Relaxed structures from a DFT study of Br2 adsorbed on hydroxylated anatase TiO2(001), with 4.7 terminal OH per nm²

They can include metastable forms and reference structures, such as a clean host or a free molecule. Learned potentials proposed many of the starting structures, and made any amorphous part.

A slab (Br2H12O78Ti36), relaxed in r2SCAN+rVV10 with the first 63 atoms held:
128
Lattice="11.3252 0 0 0 11.3252 0 0 0 29" pbc="T T F"
H 8.209 0.358 5
H 1.219 0.565 5.51
H 5.074 3.08 5.616
O 7.602 0.597 5.709
H 11.316 2.146 5.725
O 0.296 0.587 5.818
O 3.492 0.589 5.821
H 3.692 1.567 5.768
H 7.426 2.144 5.76
O 11.254 3.138 5.788
O 4.137 3.077 5.883
O 7.269 3.125 5.881
O 0.017 5.879 6.621
O 3.733 5.895 6.627
O 7.56 5.909 6.598
O 11.28 9.149 6.622
O 3.805 9.166 6.598
O 7.571 9.197 6.658
Ti 11.31 4.165 7.205
Ti 3.755 10.856 7.22
Ti 7.536 10.867 7.233
Ti 3.772 4.221 7.28
Ti 7.527 4.213 7.252
Ti 11.322 10.812 7.269
Ti -0.001 7.499 7.414
Ti 3.772 7.538 7.405
Ti 7.549 7.511 7.417
O 9.453 11.131 7.65
O 5.666 11.151 7.643
O 1.909 3.917 7.657
O 9.411 4.004 7.693
O 5.644 4.198 7.778
O 5.663 7.532 7.775
O 9.434 7.519 7.785
O 1.884 7.566 7.78
O 1.871 10.9 7.752
O 3.765 3.738 9.233
O 7.541 3.722 9.218
O 11.323 3.737 9.187
O 7.551 11.246 9.197
O 11.315 11.25 9.237
O 3.781 11.277 9.204
O 3.774 7.502 9.328
O 7.546 7.479 9.333
O 11.324 7.494 9.337
Ti 1.874 3.714 9.639
Ti 9.431 3.734 9.633
Ti 5.655 11.305 9.639
Ti 9.438 11.298 9.65
Ti 5.659 3.75 9.663
Ti 1.887 7.501 9.727
Ti 5.658 7.518 9.728
Ti 9.437 7.51 9.728
Ti 1.89 11.271 9.658
O 1.877 1.839 10.058
O 5.665 1.846 10.059
O 9.434 1.844 10.06
O 1.883 5.615 10.093
O 5.657 5.631 10.125
O 9.435 5.617 10.103
O 1.894 9.389 10.119
O 5.66 9.404 10.093
O 9.427 9.398 10.096
O 5.643 11.286 11.607
O 9.444 11.294 11.634
O 1.875 3.721 11.672
O 5.659 3.722 11.693
O 9.433 3.723 11.68
O 1.88 7.511 11.67
O 5.666 7.516 11.698
O 9.431 7.509 11.688
O 1.881 11.295 11.66
Ti 1.882 9.414 12.039
Ti 5.661 9.409 12.03
Ti 9.433 9.413 12.03
Ti 5.659 1.831 12.079
Ti 1.876 1.863 12.114
Ti 9.429 1.86 12.096
Ti 1.877 5.613 12.095
Ti 5.672 5.59 12.124
Ti 9.434 5.599 12.125
O 3.77 9.396 12.432
O 7.547 9.409 12.424
O 11.322 9.381 12.433
O 3.759 1.831 12.541
O 7.547 1.814 12.5
O 3.777 5.618 12.526
O 11.324 5.593 12.539
O 11.318 1.816 12.561
O 7.543 5.612 12.573
O 5.666 1.456 13.978
O 1.895 6.039 13.99
O 1.882 9.428 13.994
O 9.436 9.446 13.979
O 5.659 9.468 13.978
O 1.887 1.739 14.114
O 9.403 1.67 14.069
O 5.634 5.792 14.109
O 9.454 5.875 14.064
Ti 3.773 9.421 14.346
Ti 7.546 9.402 14.348
Ti 11.32 9.411 14.35
Ti 3.787 1.421 14.505
Ti 7.541 1.381 14.483
Ti 11.312 1.444 14.539
Ti 0.01 6.094 14.509
Ti 3.771 6.095 14.47
Ti 7.559 6.054 14.557
O 3.807 7.775 15.113
O 7.532 7.774 15.124
O 11.305 7.801 15.145
O 7.571 11.049 15.146
O 0.003 11.104 15.114
O 3.741 11.075 15.128
O 4.163 2.485 15.944
O 7.21 2.496 15.902
O 3.442 4.927 15.864
O 0.231 5.016 15.888
O 11.135 2.498 16.027
H 3.942 3.469 15.961
H 0.018 4.048 16.025
O 7.616 5.045 15.987
H 7.563 4.054 16.052
H 6.276 2.487 16.184
H 2.513 4.907 16.156
H 11.161 2.121 16.922
Br 2.534 1.808 17.725
Br 0.727 1.281 19.116

A slab (Br2H12O78Ti36), relaxed in r2SCAN+rVV10 with the first 63 atoms held:
128
Lattice="11.3252 0 0 0 11.3252 0 0 0 29" pbc="T T F"
H 8.209 0.358 5
H 1.219 0.565 5.51
H 5.074 3.08 5.616
O 7.602 0.597 5.709
H 11.316 2.146 5.725
O 0.296 0.587 5.818
O 3.492 0.589 5.821
H 3.692 1.567 5.768
H 7.426 2.144 5.76
O 11.254 3.138 5.788
O 4.137 3.077 5.883
O 7.269 3.125 5.881
O 0.017 5.879 6.621
O 3.733 5.895 6.627
O 7.56 5.909 6.598
O 11.28 9.149 6.622
O 3.805 9.166 6.598
O 7.571 9.197 6.658
Ti 11.31 4.165 7.205
Ti 3.755 10.856 7.22
Ti 7.536 10.867 7.233
Ti 3.772 4.221 7.28
Ti 7.527 4.213 7.252
Ti 11.322 10.812 7.269
Ti -0.001 7.499 7.414
Ti 3.772 7.538 7.405
Ti 7.549 7.511 7.417
O 9.453 11.131 7.65
O 5.666 11.151 7.643
O 1.909 3.917 7.657
O 9.411 4.004 7.693
O 5.644 4.198 7.778
O 5.663 7.532 7.775
O 9.434 7.519 7.785
O 1.884 7.566 7.78
O 1.871 10.9 7.752
O 3.765 3.738 9.233
O 7.541 3.722 9.218
O 11.323 3.737 9.187
O 7.551 11.246 9.197
O 11.315 11.25 9.237
O 3.781 11.277 9.204
O 3.774 7.502 9.328
O 7.546 7.479 9.333
O 11.324 7.494 9.337
Ti 1.874 3.714 9.639
Ti 9.431 3.734 9.633
Ti 5.655 11.305 9.639
Ti 9.438 11.298 9.65
Ti 5.659 3.75 9.663
Ti 1.887 7.501 9.727
Ti 5.658 7.518 9.728
Ti 9.437 7.51 9.728
Ti 1.89 11.271 9.658
O 1.877 1.839 10.058
O 5.665 1.846 10.059
O 9.434 1.844 10.06
O 1.883 5.615 10.093
O 5.657 5.631 10.125
O 9.435 5.617 10.103
O 1.894 9.389 10.119
O 5.66 9.404 10.093
O 9.427 9.398 10.096
O 5.651 11.286 11.607
O 9.444 11.295 11.638
O 1.878 3.723 11.669
O 5.666 3.722 11.693
O 9.427 3.725 11.677
O 1.885 7.511 11.671
O 5.656 7.517 11.699
O 9.43 7.508 11.687
O 1.876 11.293 11.659
Ti 1.88 9.413 12.042
Ti 5.655 9.409 12.032
Ti 9.429 9.415 12.028
Ti 5.657 1.829 12.081
Ti 1.89 1.863 12.104
Ti 9.433 1.866 12.096
Ti 1.881 5.612 12.096
Ti 5.666 5.588 12.124
Ti 9.431 5.601 12.125
O 3.766 9.416 12.437
O 7.543 9.407 12.425
O 11.319 9.376 12.438
O 3.768 1.835 12.527
O 7.555 1.811 12.508
O 11.318 1.823 12.542
O 3.776 5.619 12.53
O 11.322 5.592 12.539
O 7.539 5.619 12.573
O 5.671 1.446 13.979
O 1.892 6.023 13.995
O 1.873 9.402 13.999
O 9.432 9.426 13.971
O 5.658 9.465 13.982
O 1.89 1.739 14.085
O 9.416 1.715 14.092
O 5.631 5.779 14.115
O 9.451 5.858 14.067
Ti 7.543 9.397 14.347
Ti 3.767 9.428 14.355
Ti 11.31 9.398 14.353
Ti 3.791 1.422 14.514
Ti 7.547 1.389 14.478
Ti 0.01 1.456 14.509
Ti 0.008 6.071 14.508
Ti 3.771 6.095 14.484
Ti 7.554 6.046 14.557
O 3.808 7.773 15.118
O 7.529 7.763 15.123
O 0.007 11.114 15.057
O 7.585 11.051 15.128
O 11.296 7.773 15.151
O 3.725 11.062 15.151
O 4.081 2.489 15.904
O 7.192 2.496 15.909
O 0.226 5.004 15.903
O 3.423 4.966 15.904
H 3.865 3.465 15.974
O 7.616 5.043 15.997
O 11.303 2.463 16.063
H 0.079 4.028 16.052
H 7.544 4.053 16.051
H 6.25 2.497 16.162
H 2.487 4.961 16.17
H 10.94 2.041 16.852
Br 9.828 9.38 17.423
Br 9.283 0.177 18.098

A slab (Br2H12O78Ti36), relaxed in r2SCAN+rVV10 with the first 63 atoms held:
128
Lattice="11.3252 0 0 0 11.3252 0 0 0 29" pbc="T T F"
H 8.209 0.358 5
H 1.219 0.565 5.51
H 5.074 3.08 5.616
O 7.602 0.597 5.709
H 11.316 2.146 5.725
O 0.296 0.587 5.818
O 3.492 0.589 5.821
H 3.692 1.567 5.768
H 7.426 2.144 5.76
O 11.254 3.138 5.788
O 4.137 3.077 5.883
O 7.269 3.125 5.881
O 0.017 5.879 6.621
O 3.733 5.895 6.627
O 7.56 5.909 6.598
O 11.28 9.149 6.622
O 3.805 9.166 6.598
O 7.571 9.197 6.658
Ti 11.31 4.165 7.205
Ti 3.755 10.856 7.22
Ti 7.536 10.867 7.233
Ti 3.772 4.221 7.28
Ti 7.527 4.213 7.252
Ti 11.322 10.812 7.269
Ti -0.001 7.499 7.414
Ti 3.772 7.538 7.405
Ti 7.549 7.511 7.417
O 9.453 11.131 7.65
O 5.666 11.151 7.643
O 1.909 3.917 7.657
O 9.411 4.004 7.693
O 5.644 4.198 7.778
O 5.663 7.532 7.775
O 9.434 7.519 7.785
O 1.884 7.566 7.78
O 1.871 10.9 7.752
O 3.765 3.738 9.233
O 7.541 3.722 9.218
O 11.323 3.737 9.187
O 7.551 11.246 9.197
O 11.315 11.25 9.237
O 3.781 11.277 9.204
O 3.774 7.502 9.328
O 7.546 7.479 9.333
O 11.324 7.494 9.337
Ti 1.874 3.714 9.639
Ti 9.431 3.734 9.633
Ti 5.655 11.305 9.639
Ti 9.438 11.298 9.65
Ti 5.659 3.75 9.663
Ti 1.887 7.501 9.727
Ti 5.658 7.518 9.728
Ti 9.437 7.51 9.728
Ti 1.89 11.271 9.658
O 1.877 1.839 10.058
O 5.665 1.846 10.059
O 9.434 1.844 10.06
O 1.883 5.615 10.093
O 5.657 5.631 10.125
O 9.435 5.617 10.103
O 1.894 9.389 10.119
O 5.66 9.404 10.093
O 9.427 9.398 10.096
O 5.638 11.286 11.607
O 9.444 11.295 11.636
O 1.871 3.722 11.673
O 5.669 3.721 11.694
O 9.428 3.723 11.678
O 1.891 7.514 11.663
O 5.656 7.515 11.701
O 9.428 7.508 11.688
O 1.884 11.293 11.658
Ti 1.887 9.415 12.041
Ti 5.65 9.408 12.032
Ti 9.431 9.413 12.029
Ti 5.648 1.827 12.084
Ti 1.887 1.863 12.11
Ti 9.431 1.861 12.098
Ti 1.883 5.617 12.093
Ti 5.664 5.585 12.128
Ti 9.436 5.597 12.12
O 3.768 9.406 12.443
O 7.542 9.419 12.42
O 11.322 9.378 12.428
O 3.761 1.844 12.536
O 7.551 1.81 12.509
O 3.777 5.606 12.54
O 11.322 5.594 12.532
O 11.315 1.81 12.553
O 7.543 5.625 12.572
O 5.667 1.436 13.98
O 1.887 6.096 13.966
O 1.877 9.412 13.998
O 9.431 9.437 13.971
O 5.66 9.462 13.982
O 1.881 1.705 14.095
O 9.412 1.7 14.09
O 5.639 5.761 14.121
O 9.455 5.847 14.067
Ti 7.542 9.41 14.338
Ti 11.317 9.399 14.343
Ti 3.77 9.413 14.368
Ti 0.002 1.431 14.521
Ti 3.787 1.407 14.525
Ti 7.54 1.389 14.475
Ti 0.015 6.093 14.496
Ti 3.765 6.078 14.494
Ti 7.561 6.054 14.541
O 3.812 7.76 15.128
O 7.544 7.761 15.095
O 11.28 7.791 15.146
O 7.587 11.055 15.137
O 11.3 11.094 15.101
O 3.733 11.047 15.162
O 3.289 4.905 15.824
O 4.07 2.473 15.914
O 7.203 2.528 15.885
O 0.292 5.001 15.864
O 11.279 2.476 16.049
H 3.807 3.438 15.98
H 0.104 4.029 16.009
H 7.572 4.061 16.048
H 2.338 4.91 16.05
O 7.658 5.056 16.017
H 6.272 2.522 16.176
H 10.886 2.145 16.863
Br 5.846 5.911 17.671
Br 4.053 6.615 18.959

A slab (Br2H12O78Ti36), relaxed in r2SCAN+rVV10 with the first 63 atoms held:
128
Lattice="11.3252 0 0 0 11.3252 0 0 0 29" pbc="T T F"
H 8.209 0.358 5
H 1.219 0.565 5.51
H 5.074 3.08 5.616
O 7.602 0.597 5.709
H 11.316 2.146 5.725
O 0.296 0.587 5.818
O 3.492 0.589 5.821
H 3.692 1.567 5.768
H 7.426 2.144 5.76
O 11.254 3.138 5.788
O 4.137 3.077 5.883
O 7.269 3.125 5.881
O 0.017 5.879 6.621
O 3.733 5.895 6.627
O 7.56 5.909 6.598
O 11.28 9.149 6.622
O 3.805 9.166 6.598
O 7.571 9.197 6.658
Ti 11.31 4.165 7.205
Ti 3.755 10.856 7.22
Ti 7.536 10.867 7.233
Ti 3.772 4.221 7.28
Ti 7.527 4.213 7.252
Ti 11.322 10.812 7.269
Ti -0.001 7.499 7.414
Ti 3.772 7.538 7.405
Ti 7.549 7.511 7.417
O 9.453 11.131 7.65
O 5.666 11.151 7.643
O 1.909 3.917 7.657
O 9.411 4.004 7.693
O 5.644 4.198 7.778
O 5.663 7.532 7.775
O 9.434 7.519 7.785
O 1.884 7.566 7.78
O 1.871 10.9 7.752
O 3.765 3.738 9.233
O 7.541 3.722 9.218
O 11.323 3.737 9.187
O 7.551 11.246 9.197
O 11.315 11.25 9.237
O 3.781 11.277 9.204
O 3.774 7.502 9.328
O 7.546 7.479 9.333
O 11.324 7.494 9.337
Ti 1.874 3.714 9.639
Ti 9.431 3.734 9.633
Ti 5.655 11.305 9.639
Ti 9.438 11.298 9.65
Ti 5.659 3.75 9.663
Ti 1.887 7.501 9.727
Ti 5.658 7.518 9.728
Ti 9.437 7.51 9.728
Ti 1.89 11.271 9.658
O 1.877 1.839 10.058
O 5.665 1.846 10.059
O 9.434 1.844 10.06
O 1.883 5.615 10.093
O 5.657 5.631 10.125
O 9.435 5.617 10.103
O 1.894 9.389 10.119
O 5.66 9.404 10.093
O 9.427 9.398 10.096
O 5.644 11.287 11.609
O 9.44 11.294 11.637
O 1.87 3.72 11.671
O 5.67 3.721 11.693
O 9.43 3.722 11.68
O 1.885 7.512 11.67
O 5.655 7.516 11.698
O 9.435 7.507 11.687
O 1.884 11.295 11.656
Ti 1.883 9.413 12.04
Ti 5.653 9.409 12.03
Ti 9.433 9.413 12.028
Ti 5.649 1.831 12.08
Ti 1.885 1.861 12.105
Ti 9.434 1.864 12.096
Ti 1.88 5.613 12.096
Ti 5.666 5.59 12.126
Ti 9.438 5.601 12.128
O 3.768 9.408 12.435
O 7.543 9.398 12.416
O 11.321 9.385 12.428
O 3.761 1.839 12.534
O 7.553 1.797 12.505
O 11.314 1.805 12.549
O -0.001 5.593 12.541
O 3.776 5.609 12.529
O 7.543 5.616 12.575
O 5.671 1.474 13.983
O 1.896 6.051 13.986
O 1.879 9.435 13.995
O 9.431 9.427 13.972
O 5.659 9.473 13.977
O 1.881 1.723 14.097
O 9.408 1.721 14.099
O 5.632 5.792 14.111
O 9.455 5.87 14.069
Ti 7.543 9.392 14.335
Ti 11.317 9.413 14.347
Ti 3.77 9.436 14.355
Ti 0.007 1.443 14.519
Ti 3.787 1.43 14.523
Ti 7.544 1.383 14.467
Ti 0.013 6.101 14.514
Ti 3.769 6.104 14.482
Ti 7.558 6.05 14.553
O 3.808 7.785 15.117
O 7.527 7.769 15.12
O 11.303 7.803 15.149
O 7.585 11.057 15.111
O 11.291 11.1 15.102
O 3.743 11.071 15.154
O 4.083 2.496 15.914
O 7.169 2.47 15.949
O 0.263 5.039 15.902
O 3.419 4.975 15.896
O 11.283 2.513 16.017
H 3.863 3.471 15.983
H 0.129 4.049 16.002
O 7.606 5.037 15.985
H 7.515 4.054 16.063
H 6.223 2.465 16.191
H 2.488 4.986 16.183
H 10.622 2.293 16.697
Br 8.672 1.599 17.936
Br 10.124 0.822 19.567
